Relaxed crystal structures

Ba3BiN (P63/mmc), relaxed in HSE06:
{"group": "P6_3/mmc", "cell": {"a": 7.691, "c": 6.71}, "sites": [["Ba", "6h", 0.8435, 0.687, 0.25], ["Bi", "2c", "1/3", "2/3", 0.25], ["N", "2a", 0, 0, 0]]}
